Relaxed crystal structures

YBi7O12 (P1), relaxed in r2SCAN:
{"group": "P1", "cell": {"a": 7.614, "b": 8.007, "c": 5.642, "alpha": 87.85, "beta": 90.07, "gamma": 89.79}, "sites": [["Y", "1a", 0.0157, 0.2956, 0.2337], ["Bi", "1a", 0.9699, 0.7565, 0.2583], ["Bi", "1a", 0.2478, 1.0069, 0.7489], ["Bi", "1a", 0.753, 0.0154, 0.7581], ["Bi", "1a", 0.4594, 0.755, 0.2588], ["Bi", "1a", 0.5358, 0.2224, 0.26], ["Bi", "1a", 0.2426, 0.4742, 0.7419], ["Bi", "1a", 0.752, 0.5205, 0.7599], ["O", "1a", 0.275, 0.2844, 0.0229], ["O", "1a", 0.6931, 0.6513, 0.0645], ["O", "1a", 0.2947, 0.7072, 0.9765], ["O", "1a", 0.737, 0.2733, -0.0141], ["O", "1a", 0.1978, 0.8671, 0.4367], ["O", "1a", 0.805, 0.1606, 0.4428], ["O", "1a", 0.1909, 0.2309, 0.5391], ["O", "1a", 0.804, 0.7818, 0.563], ["O", "1a", 0.0199, 0.5251, 0.4233], ["O", "1a", 0.0005, 0.4968, 0.9169], ["O", "1a", 0.5015, 0.025, 0.6032], ["O", "1a", 0.5192, -0.0093, 0.0958]]}

Bi2O3 (P42/nmc), relaxed in r2SCAN:
{"group": "P4_2/nmc", "origin": 2, "cell": {"a": 7.766, "c": 5.666}, "sites": [["Bi", "8g", 0.25, 0.0048, 0.0067], ["O", "4d", 0.25, 0.25, 0.3513], ["O", "8f", 0.5497, 0.4503, 0.25]]}

BiAsO4 (I41/a), relaxed in r2SCAN:
{"group": "I4_1/a", "origin": 2, "cell": {"a": 5.099, "c": 11.704}, "sites": [["As", "4a", 0, 0.25, 0.125], ["Bi", "4b", 0, 0.25, 0.625], ["O", "16f", 0.1403, 0.0045, 0.2024]]}

Bi7SbO12 (Pm), relaxed in r2SCAN:
{"group": "Pm", "cell": {"a": 7.689, "b": 7.791, "c": 5.682, "beta": 88.91}, "sites": [["Sb", "1a", 0.2393, 0, 0.724], ["Bi", "1a", 0.7376, 0, 0.757], ["Bi", "1b", 0.2535, 0.5, 0.7544], ["Bi", "1b", 0.7563, 0.5, 0.7421], ["Bi", "2c", -0.0041, 0.2573, 0.2352], ["Bi", "2c", 0.5001, 0.244, 0.2602], ["O", "2c", 0.3, 0.3047, 0.0067], ["O", "2c", 0.706, 0.3014, 0.0047], ["O", "2c", 0.1969, 0.1896, 0.4973], ["O", "2c", 0.7916, 0.2013, 0.4985], ["O", "1b", -0.0004, 0.5, 0.3981], ["O", "1b", 0.001, 0.5, 0.8986], ["O", "1a", 0.4854, 0, 0.6128], ["O", "1a", 0.513, 0, 0.1102]]}

Bi7SbO12 (P1), relaxed in r2SCAN:
{"group": "P1", "cell": {"a": 5.65, "b": 7.741, "c": 7.839, "alpha": 89.75, "beta": 89.73, "gamma": 89.07}, "sites": [["Bi", "1a", 0, 0, 0], ["Bi", "1a", 0.0013, 0.0812, 0.5211], ["Bi", "1a", 0.0084, 0.507, 0.0182], ["Bi", "1a", 0.0325, 0.5807, 0.4998], ["Bi", "1a", 0.5019, 0.7995, 0.7727], ["Bi", "1a", 0.5097, 0.2916, 0.7492], ["Bi", "1a", 0.5246, 0.7782, 0.2746], ["Sb", "1a", 0.4947, 0.2874, 0.2454], ["O", "1a", 0.1657, 0.039, 0.7602], ["O", "1a", 0.2224, 0.2355, 0.0998], ["O", "1a", 0.2246, 0.8372, 0.4331], ["O", "1a", 0.2914, 0.8288, 0.0382], ["O", "1a", 0.3033, 0.2382, 0.4708], ["O", "1a", 0.3728, 0.5286, 0.2687], ["O", "1a", 0.6628, 0.0431, 0.7683], ["O", "1a", 0.6941, 0.3605, 0.9901], ["O", "1a", 0.7276, 0.7431, 0.5387], ["O", "1a", 0.8059, 0.7443, 0.9293], ["O", "1a", 0.8235, 0.3422, 0.6119], ["O", "1a", 0.8709, 0.5556, 0.2613]]}

Bi2O3 (P-421c), relaxed in HSEsol:
{"group": "P-42_1c", "cell": {"a": 7.743, "c": 5.551}, "sites": [["Bi", "8e", 0.0257, 0.2576, 0.2394], ["O", "8e", 0.2896, 0.3194, 0.0432], ["O", "4d", 0, 0.5, 0.3983]]}

Bi7AsO12 (Pm), relaxed in r2SCAN:
{"group": "Pm", "cell": {"a": 7.617, "b": 7.765, "c": 5.704, "beta": 88.39}, "sites": [["As", "1a", 0.24, 0, 0.6873], ["Bi", "1a", 0.732, 0, 0.757], ["Bi", "1b", 0.2582, 0.5, 0.7709], ["Bi", "1b", 0.7555, 0.5, 0.7388], ["Bi", "2c", 0.9962, 0.2579, 0.2292], ["Bi", "2c", 0.5008, 0.243, 0.2665], ["O", "2c", 0.2913, 0.3094, 0.027], ["O", "2c", 0.7053, 0.3019, 0.0049], ["O", "2c", 0.1963, 0.1776, 0.4993], ["O", "2c", 0.7874, 0.203, 0.4996], ["O", "1b", 0.0013, 0.5, 0.3979], ["O", "1b", -0.001, 0.5, 0.8999], ["O", "1a", 0.4743, 0, 0.6117], ["O", "1a", 0.519, 0, 0.1145]]}

Bi3AsO6 (P21/m), relaxed in r2SCAN:
{"group": "P2_1/m", "cell": {"a": 7.469, "b": 7.785, "c": 5.76, "beta": 84.93}, "sites": [["As", "2e", 0.972, 0.25, 0.9222], ["Bi", "2e", 0.4744, 0.25, 0.0044], ["Bi", "4f", 0.7465, 0.5085, 0.4657], ["O", "4f", 0.9435, 0.4241, 0.7333], ["O", "4f", 0.5234, 0.4515, 0.7395], ["O", "2e", 0.2162, 0.25, 0.8631], ["O", "2e", 0.2653, 0.25, 0.3707]]}

Bi3AsO6 (P21), relaxed in r2SCAN:
{"group": "P2_1", "cell": {"a": 5.765, "b": 7.799, "c": 7.467, "beta": 94.57}, "sites": [["Bi", "2a", 0.0083, 0, 0.0218], ["Bi", "2a", 0.4662, 0.7368, 0.7123], ["Bi", "2a", 0.4707, 0.259, 0.7963], ["As", "2a", 0.0784, 0.4714, 0.4781], ["O", "2a", 0.1371, 0.4822, 0.7215], ["O", "2a", 0.2316, 0.7289, 0.0082], ["O", "2a", 0.2513, 0.285, 0.4626], ["O", "2a", 0.2856, 0.3293, 0.0464], ["O", "2a", 0.2849, 0.6289, 0.4332], ["O", "2a", 0.3705, 0.9994, 0.2306]]}
